Relaxed structures: F-43m ZnTe(111)A on I222 Ag2BaSnSe4(010)

8 cells of ZnTe(111)A on 2 of Ag2BaSnSe4(010), with [10-1] along [001]; the film is strained by −3.0% and −4.2% in the plane and +2.3% along its normal. The learned potential PET-MAD placed the film on the substrate, for up to three pairs of terminations. DFT then relaxed up to 6 Å on each side of the interface, with the rest of the substrate held and the rest of the film rigid, and the same atoms of each slab alone.

The interface (24 Ag, 12 Ba, 48 Se, 12 Sn, 56 Te and 56 Zn atoms), relaxed in r2SCAN+rVV10:
208
Lattice="0 8.3494 0 -14.2779 0 0 0 0 60.48" pbc="T T F"
Se -8.528 1.61 6.85
Se -1.389 1.61 6.85
Se -12.883 6.733 6.856
Se -5.744 6.733 6.856
Sn -14.273 0.002 8.215
Sn -7.134 0.002 8.215
Ag -10.54 1.453 8.39
Ag -3.401 1.453 8.39
Ag -10.865 6.893 8.388
Ag -3.726 6.893 8.388
Ba -7.138 4.172 8.501
Ba 0.001 4.172 8.501
Se -12.731 1.433 9.712
Se -5.592 1.433 9.712
Se -8.678 6.924 9.717
Se -1.539 6.924 9.717
Se -9.234 2.707 10.672
Se -2.095 2.707 10.672
Se -12.181 5.639 10.672
Se -5.042 5.639 10.672
Ba -10.708 0 12.127
Ba -3.57 0 12.127
Ag -7.139 2.683 12.127
Ag 0 2.683 12.127
Sn -10.708 4.175 12.127
Sn -3.57 4.175 12.127
Ag -7.139 5.667 12.127
Ag 0 5.667 12.127
Se -12.173 2.722 13.606
Se -5.034 2.722 13.606
Se -9.244 5.627 13.606
Se -2.105 5.627 13.606
Se -8.604 1.453 14.388
Se -1.465 1.453 14.388
Se -12.813 6.897 14.388
Se -5.674 6.897 14.388
Sn -7.139 0 15.867
Sn 0 0 15.867
Ag -10.708 1.492 15.867
Ag -3.57 1.492 15.867
Ba -7.139 4.175 15.867
Ba 0 4.175 15.867
Ag -10.708 6.858 15.867
Ag -3.57 6.858 15.867
Se -12.813 1.453 17.345
Se -5.674 1.453 17.345
Se -8.604 6.897 17.345
Se -1.465 6.897 17.345
Se -9.244 2.722 18.127
Se -2.105 2.722 18.127
Se -12.173 5.627 18.127
Se -5.034 5.627 18.127
Ba -10.708 0 19.606
Ba -3.57 0 19.606
Ag -7.139 2.683 19.606
Ag 0 2.683 19.606
Sn -10.708 4.175 19.606
Sn -3.57 4.175 19.606
Ag -7.139 5.667 19.606
Ag 0 5.667 19.606
Se -12.173 2.722 21.085
Se -5.034 2.722 21.085
Se -9.244 5.627 21.085
Se -2.105 5.627 21.085
Se -8.604 1.453 21.867
Se -1.465 1.453 21.867
Se -12.813 6.897 21.867
Se -5.674 6.897 21.867
Sn -7.128 0.007 23.34
Ag -10.725 1.46 23.3
Ba -7.147 4.168 23.345
Ag -10.683 6.773 23.305
Ag -3.546 6.875 23.313
Ag -3.543 1.513 23.365
Ba -0.038 4.167 23.372
Sn -0.018 8.327 23.352
Se -12.819 1.479 24.782
Se -5.679 1.501 24.794
Se -8.566 6.855 24.779
Se -1.49 6.895 24.84
Se -12.11 5.55 25.429
Se -2.129 2.65 25.742
Se -9.227 2.663 25.68
Se -5.027 5.571 25.672
Ba -10.678 8.305 26.895
Sn -10.765 4.158 27.044
Ba -3.699 8.342 26.973
Ag -7.101 5.708 27.119
Ag -0.235 1.678 27.166
Ag -7.178 2.542 27.197
Sn -3.528 4.197 27.211
Ag -13.748 5.195 27.639
Se -1.97 5.803 28.383
Se -12.491 2.931 28.494
Se -9.287 5.663 28.458
Te -13.602 7.833 28.544
Se -5.012 2.688 28.615
Te -7.26 0.014 28.712
Zn -8.662 1.024 30.82
Zn -1.767 5.553 30.792
Zn -5.731 7.761 30.821
Zn -12.448 3.482 30.871
Zn -5.354 3.454 30.904
Zn -9.088 5.369 30.895
Zn -12.619 7.712 30.887
Zn -1.829 1.316 31.514
Te -3.183 7.553 31.74
Te -10.055 3.175 31.78
Te -6.631 5.526 31.791
Te -10.186 7.532 31.841
Te -2.979 3.54 31.912
Te -13.683 5.539 31.866
Te -13.652 1.44 32.025
Te -6.495 1.483 32.14
Zn -10.136 3.428 34.439
Zn -3.021 7.614 34.448
Zn -3.002 3.454 34.536
Zn -13.71 5.522 34.487
Zn -6.57 5.523 34.452
Zn -10.152 7.623 34.477
Zn -13.707 1.365 34.596
Zn -6.575 1.363 34.673
Te -11.319 1.357 35.489
Te -4.18 1.357 35.489
Te -7.749 3.445 35.489
Te -0.61 3.445 35.489
Te -11.319 5.532 35.489
Te -4.18 5.532 35.489
Te -7.749 7.619 35.489
Te -0.61 7.619 35.489
Zn -11.331 1.357 38.114
Zn -4.191 1.357 38.114
Zn -7.761 3.444 38.114
Zn -0.622 3.444 38.114
Zn -11.331 5.532 38.114
Zn -4.191 5.532 38.114
Zn -7.761 7.619 38.114
Zn -0.622 7.619 38.114
Te -8.939 1.357 39.083
Te -1.8 1.357 39.083
Te -12.508 3.445 39.083
Te -5.37 3.445 39.083
Te -8.939 5.532 39.083
Te -1.8 5.532 39.083
Te -12.508 7.619 39.083
Te -5.37 7.619 39.083
Zn -8.951 1.357 41.707
Zn -1.812 1.357 41.707
Zn -12.52 3.444 41.707
Zn -5.381 3.444 41.707
Zn -8.951 5.532 41.707
Zn -1.812 5.532 41.707
Zn -12.52 7.619 41.707
Zn -5.381 7.619 41.707
Te -13.698 1.357 42.676
Te -6.559 1.357 42.676
Te -10.129 3.445 42.676
Te -2.99 3.445 42.676
Te -13.698 5.532 42.676
Te -6.559 5.532 42.676
Te -10.129 7.619 42.676
Te -2.99 7.619 42.676
Zn -13.71 1.357 45.301
Zn -6.571 1.357 45.301
Zn -10.141 3.444 45.301
Zn -3.002 3.444 45.301
Zn -13.71 5.532 45.301
Zn -6.571 5.532 45.301
Zn -10.141 7.619 45.301
Zn -3.002 7.619 45.301
Te -11.319 1.357 46.27
Te -4.18 1.357 46.27
Te -7.749 3.445 46.27
Te -0.61 3.445 46.27
Te -11.319 5.532 46.27
Te -4.18 5.532 46.27
Te -7.749 7.619 46.27
Te -0.61 7.619 46.27
Zn -11.311 1.366 48.885
Zn -4.159 1.365 48.888
Zn -0.611 3.439 48.887
Zn -7.754 3.468 48.887
Zn -11.298 5.539 48.888
Zn -4.172 5.54 48.885
Zn -7.75 7.613 48.887
Zn -0.615 7.643 48.887
Te -1.782 1.368 49.836
Te -8.921 5.543 49.836
Te -8.904 1.366 49.867
Te -5.359 3.442 49.866
Te -12.497 3.464 49.87
Te -1.765 5.54 49.867
Te -12.498 7.617 49.866
Te -5.358 7.639 49.87
Zn -9.414 1.373 52.428
Zn -1.776 1.376 52.442
Zn -12.227 3.006 52.424
Zn -5.088 3.909 52.417
Zn -2.275 5.547 52.428
Zn -8.915 5.551 52.442
Zn -5.088 7.181 52.424
Zn -12.227 8.084 52.417
Te -13.733 1.369 53.65
Te -2.918 3.406 53.643
Te -10.056 3.519 53.64
Te -6.594 5.544 53.65
Te -10.057 7.581 53.643
Te -2.917 7.694 53.64

The strained slab of F-43m ZnTe(111)A alone (56 Te and 56 Zn atoms), relaxed in r2SCAN+rVV10:
112
Lattice="0 8.3494 0 -14.2779 0 0 0 0 38.4" pbc="T T F"
Te -0.09 6.729 6.651
Te -6.537 1.311 6.978
Zn -1.502 5.839 8.598
Zn -12.813 7.332 8.575
Zn -8.472 1.17 8.82
Zn -5.569 3.055 8.84
Zn -5.607 7.972 8.88
Zn -1.925 1.46 9.582
Zn -8.999 5.582 9.585
Zn -12.532 3.388 9.704
Te -3.074 3.694 9.658
Te -6.476 5.533 9.716
Te -10.287 7.743 9.673
Te -10.004 3.264 9.836
Te -3.123 7.591 9.829
Te -13.706 1.17 9.957
Te -13.726 5.509 10.243
Te -6.556 1.369 10.543
Zn -3.019 3.473 12.431
Zn -10.13 3.415 12.538
Zn -6.538 5.528 12.452
Zn -10.159 7.639 12.464
Zn -3.028 7.599 12.507
Zn -13.705 1.344 12.592
Zn -13.711 5.525 12.769
Zn -6.575 1.349 13.007
Te -11.318 1.351 13.569
Te -4.179 1.351 13.569
Te -7.748 3.439 13.569
Te -0.609 3.439 13.569
Te -11.318 5.526 13.569
Te -4.179 5.526 13.569
Te -7.748 7.613 13.569
Te -0.609 7.613 13.569
Zn -11.33 1.351 16.194
Zn -4.191 1.351 16.194
Zn -7.76 3.438 16.194
Zn -0.621 3.438 16.194
Zn -11.33 5.526 16.194
Zn -4.191 5.526 16.194
Zn -7.76 7.613 16.194
Zn -0.621 7.613 16.194
Te -8.938 1.351 17.163
Te -1.799 1.351 17.163
Te -12.508 3.439 17.163
Te -5.369 3.439 17.163
Te -8.938 5.526 17.163
Te -1.799 5.526 17.163
Te -12.508 7.613 17.163
Te -5.369 7.613 17.163
Zn -8.95 1.351 19.787
Zn -1.811 1.351 19.787
Zn -12.52 3.438 19.787
Zn -5.38 3.438 19.787
Zn -8.95 5.526 19.787
Zn -1.811 5.526 19.787
Zn -12.52 7.613 19.787
Zn -5.38 7.613 19.787
Te -13.697 1.351 20.756
Te -6.559 1.351 20.756
Te -10.128 3.439 20.756
Te -2.989 3.439 20.756
Te -13.697 5.526 20.756
Te -6.559 5.526 20.756
Te -10.128 7.613 20.756
Te -2.989 7.613 20.756
Zn -13.709 1.351 23.381
Zn -6.57 1.351 23.381
Zn -10.14 3.438 23.381
Zn -3.001 3.438 23.381
Zn -13.709 5.526 23.381
Zn -6.57 5.526 23.381
Zn -10.14 7.613 23.381
Zn -3.001 7.613 23.381
Te -11.318 1.351 24.35
Te -4.179 1.351 24.35
Te -7.748 3.439 24.35
Te -0.609 3.439 24.35
Te -11.318 5.526 24.35
Te -4.179 5.526 24.35
Te -7.748 7.613 24.35
Te -0.609 7.613 24.35
Zn -11.31 1.36 26.965
Zn -4.158 1.359 26.968
Zn -0.61 3.433 26.967
Zn -7.753 3.462 26.967
Zn -11.297 5.534 26.968
Zn -4.171 5.534 26.965
Zn -7.749 7.608 26.967
Zn -0.614 7.637 26.967
Te -8.903 1.36 27.947
Te -1.781 1.362 27.916
Te -5.359 3.436 27.946
Te -8.92 5.537 27.916
Te -1.764 5.535 27.947
Te -12.497 7.611 27.946
Te -12.496 3.458 27.95
Te -5.357 7.633 27.95
Zn -9.413 1.367 30.508
Zn -1.775 1.371 30.522
Zn -12.226 3 30.504
Zn -5.087 3.903 30.496
Zn -8.914 5.545 30.522
Zn -2.274 5.542 30.508
Zn -5.088 7.175 30.504
Zn -12.226 8.078 30.496
Te -13.732 1.363 31.73
Te -2.917 3.4 31.723
Te -10.055 3.513 31.72
Te -6.593 5.538 31.73
Te -10.056 7.575 31.723
Te -2.916 7.688 31.72

The interface (24 Ag, 12 Ba, 48 Se, 12 Sn, 56 Te and 56 Zn atoms), relaxed in r2SCAN+rVV10:
208
Lattice="0 8.3494 0 -14.2779 0 0 0 0 61.44" pbc="T T F"
Se -8.528 1.61 6.968
Se -1.389 1.61 6.968
Se -12.883 6.733 6.974
Se -5.744 6.733 6.974
Sn -14.273 0.002 8.334
Sn -7.134 0.002 8.334
Ag -10.54 1.453 8.509
Ag -3.401 1.453 8.509
Ag -10.865 6.893 8.507
Ag -3.726 6.893 8.507
Ba -7.138 4.172 8.62
Ba 0.001 4.172 8.62
Se -12.731 1.433 9.831
Se -5.592 1.433 9.831
Se -8.678 6.924 9.836
Se -1.539 6.924 9.836
Se -9.234 2.707 10.791
Se -2.095 2.707 10.791
Se -12.181 5.639 10.79
Se -5.042 5.639 10.79
Ba -10.708 0 12.246
Ba -3.57 0 12.246
Ag -7.139 2.683 12.246
Ag 0 2.683 12.246
Sn -10.708 4.175 12.246
Sn -3.57 4.175 12.246
Ag -7.139 5.667 12.246
Ag 0 5.667 12.246
Se -12.173 2.722 13.725
Se -5.034 2.722 13.725
Se -9.244 5.627 13.725
Se -2.105 5.627 13.725
Se -8.604 1.453 14.507
Se -1.465 1.453 14.507
Se -12.813 6.897 14.507
Se -5.674 6.897 14.507
Sn -7.139 0 15.985
Sn 0 0 15.985
Ag -10.708 1.492 15.985
Ag -3.57 1.492 15.985
Ba -7.139 4.175 15.985
Ba 0 4.175 15.985
Ag -10.708 6.858 15.985
Ag -3.57 6.858 15.985
Se -12.813 1.453 17.464
Se -5.674 1.453 17.464
Se -8.604 6.897 17.464
Se -1.465 6.897 17.464
Se -9.244 2.722 18.246
Se -2.105 2.722 18.246
Se -12.173 5.627 18.246
Se -5.034 5.627 18.246
Ba -10.708 0 19.725
Ba -3.57 0 19.725
Ag -7.139 2.683 19.725
Ag 0 2.683 19.725
Sn -10.708 4.175 19.725
Sn -3.57 4.175 19.725
Ag -7.139 5.667 19.725
Ag 0 5.667 19.725
Se -12.173 2.722 21.203
Se -5.034 2.722 21.203
Se -9.244 5.627 21.203
Se -2.105 5.627 21.203
Se -8.604 1.453 21.985
Se -1.465 1.453 21.985
Se -12.813 6.897 21.985
Se -5.674 6.897 21.985
Sn -14.274 0.005 23.456
Ag -10.685 1.488 23.474
Ag -3.556 1.488 23.473
Ba -7.148 4.172 23.477
Ba 0.001 4.173 23.48
Ag -10.732 6.863 23.477
Ag -3.585 6.859 23.463
Sn -7.144 8.344 23.463
Se -12.786 1.449 24.931
Se -5.663 1.44 24.933
Se -8.635 6.912 24.939
Se -1.479 6.9 24.912
Se -2.053 2.651 25.831
Se -5.094 5.608 25.821
Se -9.195 2.704 25.888
Se -12.223 5.668 25.872
Ba -10.717 0.039 27.229
Ag -14.202 2.746 27.203
Ag -7.041 2.701 27.226
Ag -7.209 5.592 27.201
Ag -0.103 5.638 27.194
Ba -3.56 8.298 27.176
Sn -10.72 4.186 27.334
Sn -3.541 4.164 27.287
Se -4.991 2.595 28.698
Se -12.196 2.655 28.733
Se -2.134 5.713 28.669
Se -9.261 5.79 28.658
Zn -5.256 3.287 31.259
Zn -12.386 3.542 31.287
Zn -9.171 5.565 31.317
Te -13.954 5.494 31.615
Te -6.845 1.368 31.7
Zn -2.023 1.433 31.73
Te -6.577 5.51 31.677
Te -2.841 7.421 31.715
Zn -12.44 7.463 31.668
Zn -5.32 7.749 31.665
Te -9.992 7.938 31.683
Te -13.719 1.355 31.814
Te -9.948 3.225 31.794
Te -2.846 3.775 31.807
Zn -6.583 1.389 34.327
Zn -13.698 5.536 34.257
Zn -6.571 5.541 34.343
Zn -10.122 7.689 34.33
Zn -10.128 3.506 34.367
Zn -3.006 3.489 34.393
Zn -2.984 7.652 34.368
Zn -13.701 1.389 34.471
Te -4.184 1.387 35.331
Te -11.318 5.597 35.309
Te -7.735 7.639 35.333
Te -0.589 7.61 35.344
Te -11.29 1.409 35.366
Te -7.733 3.47 35.358
Te -0.601 3.498 35.361
Te -4.186 5.579 35.355
Zn -11.303 1.393 37.964
Zn -4.164 1.393 37.964
Zn -7.733 3.48 37.964
Zn -0.594 3.48 37.964
Zn -11.303 5.568 37.964
Zn -4.164 5.568 37.964
Zn -7.733 7.655 37.964
Zn -0.594 7.655 37.964
Te -8.911 1.393 38.933
Te -1.772 1.393 38.933
Te -12.481 3.481 38.933
Te -5.342 3.481 38.933
Te -8.911 5.568 38.933
Te -1.772 5.568 38.933
Te -12.481 7.655 38.933
Te -5.342 7.655 38.933
Zn -8.923 1.393 41.558
Zn -1.784 1.393 41.558
Zn -12.492 3.48 41.558
Zn -5.353 3.48 41.558
Zn -8.923 5.568 41.558
Zn -1.784 5.568 41.558
Zn -12.492 7.655 41.558
Zn -5.353 7.655 41.558
Te -13.671 1.393 42.526
Te -6.532 1.393 42.526
Te -10.101 3.481 42.526
Te -2.962 3.481 42.526
Te -13.671 5.568 42.526
Te -6.532 5.568 42.526
Te -10.101 7.655 42.526
Te -2.962 7.655 42.526
Zn -13.682 1.393 45.151
Zn -6.543 1.393 45.151
Zn -10.113 3.48 45.151
Zn -2.974 3.48 45.151
Zn -13.682 5.568 45.151
Zn -6.543 5.568 45.151
Zn -10.113 7.655 45.151
Zn -2.974 7.655 45.151
Te -11.291 1.393 46.12
Te -4.152 1.393 46.12
Te -7.721 3.481 46.12
Te -0.582 3.481 46.12
Te -11.291 5.568 46.12
Te -4.152 5.568 46.12
Te -7.721 7.655 46.12
Te -0.582 7.655 46.12
Zn -11.303 1.393 48.745
Zn -4.164 1.393 48.745
Zn -7.733 3.48 48.745
Zn -0.594 3.48 48.745
Zn -11.303 5.568 48.745
Zn -4.164 5.568 48.745
Zn -7.733 7.655 48.745
Zn -0.594 7.655 48.745
Te -12.477 3.481 49.51
Te -5.338 7.656 49.51
Te -8.913 1.388 49.765
Te -1.774 1.401 49.766
Te -5.333 3.482 49.765
Te -8.913 5.576 49.766
Te -1.774 5.563 49.765
Te -12.472 7.657 49.765
Zn -12.458 3.487 51.996
Zn -5.319 7.662 51.996
Zn -8.99 1.246 52.431
Zn -1.848 1.555 52.433
Zn -5.15 3.494 52.431
Zn -1.851 5.421 52.431
Zn -8.987 5.73 52.433
Zn -12.289 7.668 52.431
Te -13.636 1.427 53.338
Te -6.496 1.379 53.321
Te -10.092 3.489 53.341
Te -13.635 5.554 53.321
Te -6.497 5.602 53.338
Te -2.953 7.664 53.341
Te -2.939 3.489 53.696
Te -10.078 7.664 53.696
Zn -12.465 3.495 54.448
Zn -5.326 7.67 54.448

The strained slab of F-43m ZnTe(111)A alone (56 Te and 56 Zn atoms), relaxed in r2SCAN+rVV10:
112
Lattice="0 8.3494 0 -14.2779 0 0 0 0 35.84" pbc="T T F"
Zn -2.04 1.403 6.532
Zn -5.316 3.329 6.526
Zn -12.451 3.646 6.531
Zn -9.177 5.578 6.534
Zn -12.453 7.505 6.529
Zn -5.312 7.821 6.53
Te -13.733 1.402 6.648
Te -6.887 1.401 6.568
Te -9.999 3.229 6.564
Te -2.863 3.752 6.57
Te -14.025 5.576 6.569
Te -6.591 5.576 6.648
Te -2.859 7.401 6.563
Te -9.998 7.928 6.57
Zn -6.574 1.403 9.2
Zn -10.125 3.477 9.199
Zn -2.987 3.503 9.204
Zn -13.713 5.578 9.2
Zn -10.125 7.678 9.204
Zn -2.987 7.651 9.198
Zn -13.705 1.403 9.302
Zn -6.565 5.577 9.302
Te -11.301 1.404 10.226
Te -4.169 1.402 10.181
Te -7.746 3.48 10.226
Te -0.607 3.501 10.227
Te -11.308 5.577 10.181
Te -4.162 5.579 10.226
Te -7.745 7.676 10.227
Te -0.607 7.655 10.226
Zn -11.301 1.403 12.831
Zn -4.162 1.403 12.831
Zn -7.731 3.491 12.831
Zn -0.592 3.491 12.831
Zn -11.301 5.578 12.831
Zn -4.162 5.578 12.831
Zn -7.731 7.665 12.831
Zn -0.592 7.665 12.831
Te -8.909 1.404 13.799
Te -1.77 1.404 13.799
Te -12.479 3.491 13.799
Te -5.34 3.491 13.799
Te -8.909 5.578 13.799
Te -1.77 5.578 13.799
Te -12.479 7.666 13.799
Te -5.34 7.666 13.799
Zn -8.921 1.403 16.424
Zn -1.782 1.403 16.424
Zn -12.491 3.491 16.424
Zn -5.352 3.491 16.424
Zn -8.921 5.578 16.424
Zn -1.782 5.578 16.424
Zn -12.491 7.665 16.424
Zn -5.352 7.665 16.424
Te -13.669 1.404 17.393
Te -6.53 1.404 17.393
Te -10.099 3.491 17.393
Te -2.96 3.491 17.393
Te -13.669 5.578 17.393
Te -6.53 5.578 17.393
Te -10.099 7.666 17.393
Te -2.96 7.666 17.393
Zn -13.68 1.403 20.018
Zn -6.541 1.403 20.018
Zn -10.111 3.491 20.018
Zn -2.972 3.491 20.018
Zn -13.68 5.578 20.018
Zn -6.541 5.578 20.018
Zn -10.111 7.665 20.018
Zn -2.972 7.665 20.018
Te -11.289 1.404 20.987
Te -4.15 1.404 20.987
Te -7.719 3.491 20.987
Te -0.58 3.491 20.987
Te -11.289 5.578 20.987
Te -4.15 5.578 20.987
Te -7.719 7.666 20.987
Te -0.58 7.666 20.987
Zn -11.301 1.403 23.612
Zn -4.162 1.403 23.612
Zn -7.731 3.491 23.612
Zn -0.592 3.491 23.612
Zn -11.301 5.578 23.612
Zn -4.162 5.578 23.612
Zn -7.731 7.665 23.612
Zn -0.592 7.665 23.612
Te -12.475 3.491 24.377
Te -5.336 7.666 24.377
Te -8.911 1.398 24.631
Te -1.772 1.411 24.633
Te -5.332 3.492 24.631
Te -8.911 5.586 24.633
Te -1.772 5.573 24.631
Te -12.471 7.667 24.631
Zn -12.456 3.498 26.863
Zn -5.317 7.672 26.863
Zn -8.988 1.257 27.298
Zn -1.846 1.565 27.3
Zn -5.148 3.504 27.298
Zn -1.849 5.431 27.298
Zn -8.985 5.74 27.3
Zn -12.287 7.679 27.298
Te -13.634 1.438 28.204
Te -6.495 1.39 28.188
Te -10.09 3.499 28.208
Te -13.634 5.564 28.188
Te -6.495 5.612 28.204
Te -2.951 7.674 28.208
Te -2.937 3.499 28.562
Te -10.076 7.674 28.562
Zn -12.463 3.506 29.314
Zn -5.324 7.68 29.314
